Relaxed structures from a DFT study of cyclo[CCCHCH(O)CHCH] adsorbed on Mo(110)

They can include metastable forms and reference structures, such as a clean host or a free molecule. Learned potentials proposed many of the starting structures, and made any amorphous part.

A slab (C6H4Mo64O), relaxed in rev-vdW-DF2 with the first 32 atoms held:
75
Lattice="10.9074 0 0 -3.6358 10.2836 0 0 0 25" pbc="T T F"
Mo 0 0 6
Mo 2.727 0 6
Mo 5.454 0 6
Mo 8.181 0 6
Mo -0.909 2.571 6
Mo 1.818 2.571 6
Mo 4.545 2.571 6
Mo 7.272 2.571 6
Mo -1.818 5.142 6
Mo 0.909 5.142 6
Mo 3.636 5.142 6
Mo 6.363 5.142 6
Mo -2.727 7.713 6
Mo 0 7.713 6
Mo 2.727 7.713 6
Mo 5.454 7.713 6
Mo 0.909 1.285 8.226
Mo 3.636 1.285 8.226
Mo 6.363 1.285 8.226
Mo 9.089 1.285 8.226
Mo 0 3.856 8.226
Mo 2.727 3.856 8.226
Mo 5.454 3.856 8.226
Mo 8.181 3.856 8.226
Mo -0.909 6.427 8.226
Mo 1.818 6.427 8.226
Mo 4.545 6.427 8.226
Mo 7.272 6.427 8.226
Mo -1.818 8.998 8.226
Mo 0.909 8.998 8.226
Mo 3.636 8.998 8.226
Mo 6.363 8.998 8.226
Mo -1.792 5.172 10.402
Mo 0.03 7.713 10.428
Mo 5.444 7.707 10.445
Mo 2.719 0.013 10.466
Mo 5.441 0.003 10.46
Mo 8.193 0.001 10.502
Mo 10.884 0.016 10.506
Mo 1.804 2.585 10.452
Mo 4.529 2.584 10.453
Mo 7.292 2.563 10.49
Mo 9.994 2.575 10.501
Mo 0.927 5.142 10.454
Mo 3.638 5.137 10.464
Mo 6.358 5.147 10.463
Mo 2.734 7.711 10.463
Mo 8.175 7.72 10.452
Mo 3.609 1.3 12.592
Mo 6.259 1.315 12.579
Mo -0.062 3.791 12.634
Mo 2.68 3.827 12.607
Mo 5.38 3.899 12.611
Mo 8.127 3.974 12.649
Mo -0.926 6.428 12.571
Mo 1.793 6.407 12.585
Mo 7.27 6.422 12.59
Mo 4.556 6.453 12.608
Mo -1.686 8.902 12.6
Mo 0.915 8.993 12.596
Mo 3.67 8.974 12.585
Mo 0.923 1.238 12.699
Mo 6.396 8.973 12.665
Mo 8.898 1.158 13.084
O -2.992 9.791 13.8
C 9.401 3.019 14.27
C 7.979 2.827 14.359
C 7.414 1.594 14.803
C -0.662 1.963 14.8
H 6.311 1.473 14.892
H 0.417 2.12 14.969
C 8.267 0.558 15.305
C 9.655 0.764 15.322
H 4.204 9.905 15.668
H 6.677 10.259 15.684

A slab (C6H4Mo64O), relaxed in rev-vdW-DF2 with the first 32 atoms held:
75
Lattice="10.9074 0 0 -3.6358 10.2836 0 0 0 25" pbc="T T F"
Mo 0 0 6
Mo 2.727 0 6
Mo 5.454 0 6
Mo 8.181 0 6
Mo -0.909 2.571 6
Mo 1.818 2.571 6
Mo 4.545 2.571 6
Mo 7.272 2.571 6
Mo -1.818 5.142 6
Mo 0.909 5.142 6
Mo 3.636 5.142 6
Mo 6.363 5.142 6
Mo -2.727 7.713 6
Mo 0 7.713 6
Mo 2.727 7.713 6
Mo 5.454 7.713 6
Mo 0.909 1.285 8.226
Mo 3.636 1.285 8.226
Mo 6.363 1.285 8.226
Mo 9.089 1.285 8.226
Mo 0 3.856 8.226
Mo 2.727 3.856 8.226
Mo 5.454 3.856 8.226
Mo 8.181 3.856 8.226
Mo -0.909 6.427 8.226
Mo 1.818 6.427 8.226
Mo 4.545 6.427 8.226
Mo 7.272 6.427 8.226
Mo -1.818 8.998 8.226
Mo 0.909 8.998 8.226
Mo 3.636 8.998 8.226
Mo 6.363 8.998 8.226
Mo 1.79 2.542 10.434
Mo 9.965 2.567 10.449
Mo 2.761 7.725 10.436
Mo 5.472 7.735 10.445
Mo 0 0 10.469
Mo 5.451 0.007 10.457
Mo 8.179 0.012 10.473
Mo 4.55 2.574 10.45
Mo 7.248 2.587 10.465
Mo 0.9 5.128 10.46
Mo 9.085 5.143 10.465
Mo 3.646 5.161 10.489
Mo 6.341 5.157 10.493
Mo -2.716 7.704 10.469
Mo 0.033 7.691 10.476
Mo -0.9 10.27 10.454
Mo 3.649 1.238 12.621
Mo 0.898 1.257 12.571
Mo 6.319 1.332 12.604
Mo 9.089 1.308 12.594
Mo 2.758 3.717 12.566
Mo 8.133 3.868 12.604
Mo 7.303 6.45 12.601
Mo -1.804 8.97 12.605
Mo 0.899 9.032 12.604
Mo 3.667 9.02 12.565
Mo 6.373 9.004 12.601
Mo -0.034 3.839 12.657
Mo 5.471 3.88 12.733
Mo -0.896 6.41 12.684
Mo 1.934 6.527 12.706
Mo 4.571 6.489 12.717
C 1.383 4.512 14.071
C 0.604 5.737 14.233
O 4.785 5.187 14.313
C 2.601 4.11 14.752
C 2.861 6.57 14.869
C 1.412 6.765 14.872
C 3.522 5.222 15.142
H 3.426 7.419 15.276
H 0.977 7.685 15.275
H 2.576 3.222 15.391
H 3.891 5.138 16.18

A slab (C6H4Mo64O), relaxed in rev-vdW-DF2 with the first 32 atoms held:
75
Lattice="10.9074 0 0 -3.6358 10.2836 0 0 0 25" pbc="T T F"
Mo 0 0 6
Mo 2.727 0 6
Mo 5.454 0 6
Mo 8.181 0 6
Mo -0.909 2.571 6
Mo 1.818 2.571 6
Mo 4.545 2.571 6
Mo 7.272 2.571 6
Mo -1.818 5.142 6
Mo 0.909 5.142 6
Mo 3.636 5.142 6
Mo 6.363 5.142 6
Mo -2.727 7.713 6
Mo 0 7.713 6
Mo 2.727 7.713 6
Mo 5.454 7.713 6
Mo 0.909 1.285 8.226
Mo 3.636 1.285 8.226
Mo 6.363 1.285 8.226
Mo 9.089 1.285 8.226
Mo 0 3.856 8.226
Mo 2.727 3.856 8.226
Mo 5.454 3.856 8.226
Mo 8.181 3.856 8.226
Mo -0.909 6.427 8.226
Mo 1.818 6.427 8.226
Mo 4.545 6.427 8.226
Mo 7.272 6.427 8.226
Mo -1.818 8.998 8.226
Mo 0.909 8.998 8.226
Mo 3.636 8.998 8.226
Mo 6.363 8.998 8.226
Mo -0.871 2.612 10.433
Mo -2.722 7.706 10.434
Mo 5.44 7.7 10.45
Mo 0.001 0.007 10.471
Mo 2.711 0.011 10.471
Mo 5.451 -0.001 10.498
Mo 1.819 2.582 10.454
Mo 4.535 2.573 10.459
Mo 7.265 2.574 10.458
Mo -1.809 5.138 10.477
Mo 3.639 5.141 10.468
Mo 6.37 5.129 10.45
Mo 0.938 5.162 10.459
Mo 0 7.718 10.472
Mo 2.724 7.712 10.476
Mo 4.531 10.26 10.455
Mo 8.993 1.34 12.474
Mo 3.553 1.294 12.607
Mo 2.685 3.842 12.616
Mo 5.469 3.829 12.583
Mo 4.541 6.435 12.583
Mo 7.285 6.405 12.604
Mo -0.91 6.479 12.575
Mo 1.846 6.467 12.615
Mo 6.416 8.902 12.617
Mo -1.817 8.983 12.599
Mo 0.936 8.997 12.627
Mo 6.268 1.266 12.656
Mo 0.057 3.816 12.668
Mo 8.188 3.954 12.705
Mo 0.839 1.26 12.785
Mo 3.661 9.054 12.761
C 5.357 9.989 14.083
C 7.857 0.579 14.188
O -1.269 3.737 14.313
C 10.331 0.064 14.621
C 8.134 1.932 14.596
C -0.259 1.494 14.77
H 7.299 2.573 14.915
C 9.494 2.46 15.041
H 7.227 9.633 15.258
H 0.596 1.683 15.44
H 9.484 2.751 16.109

A slab (C6H4Mo64O), relaxed in rev-vdW-DF2 with the first 32 atoms held:
75
Lattice="10.9074 0 0 -3.6358 10.2836 0 0 0 25" pbc="T T F"
Mo 0 0 6
Mo 2.727 0 6
Mo 5.454 0 6
Mo 8.181 0 6
Mo -0.909 2.571 6
Mo 1.818 2.571 6
Mo 4.545 2.571 6
Mo 7.272 2.571 6
Mo -1.818 5.142 6
Mo 0.909 5.142 6
Mo 3.636 5.142 6
Mo 6.363 5.142 6
Mo -2.727 7.713 6
Mo 0 7.713 6
Mo 2.727 7.713 6
Mo 5.454 7.713 6
Mo 0.909 1.285 8.226
Mo 3.636 1.285 8.226
Mo 6.363 1.285 8.226
Mo 9.089 1.285 8.226
Mo 0 3.856 8.226
Mo 2.727 3.856 8.226
Mo 5.454 3.856 8.226
Mo 8.181 3.856 8.226
Mo -0.909 6.427 8.226
Mo 1.818 6.427 8.226
Mo 4.545 6.427 8.226
Mo 7.272 6.427 8.226
Mo -1.818 8.998 8.226
Mo 0.909 8.998 8.226
Mo 3.636 8.998 8.226
Mo 6.363 8.998 8.226
Mo 2.751 0.02 10.441
Mo 5.478 0.015 10.446
Mo 1.815 2.572 10.444
Mo 4.546 2.576 10.468
Mo 7.275 2.567 10.48
Mo 9.998 2.566 10.451
Mo 0.899 5.145 10.463
Mo 3.634 5.144 10.456
Mo 6.349 5.144 10.467
Mo 9.068 5.124 10.45
Mo -2.721 7.698 10.493
Mo 0.005 7.724 10.469
Mo 2.721 7.711 10.476
Mo 5.456 7.71 10.452
Mo -3.635 10.28 10.452
Mo 4.55 10.277 10.465
Mo 0.893 1.282 12.598
Mo 3.633 1.28 12.585
Mo 6.342 1.265 12.6
Mo 9.095 1.291 12.601
Mo 0.052 3.797 12.596
Mo 5.435 3.843 12.597
Mo 8.203 3.848 12.589
Mo 2.713 3.872 12.601
Mo 4.558 6.411 12.615
Mo 3.656 8.987 12.598
Mo 6.324 8.991 12.635
Mo -0.921 6.321 12.662
Mo 1.816 6.411 12.679
Mo 7.189 6.479 12.659
Mo -1.913 9.032 12.654
Mo 0.916 8.994 12.672
C -0.503 8.245 14.071
O 8.57 6.076 14.219
C 0.486 7.193 14.224
C -1.71 8.341 14.844
C -2.062 6.977 15.396
C 0.365 6.507 15.522
H -1.896 9.208 15.487
H 1.238 6.017 15.96
H 7.942 6.974 16.02
C -0.861 6.405 16.101
H -1.005 5.843 17.025
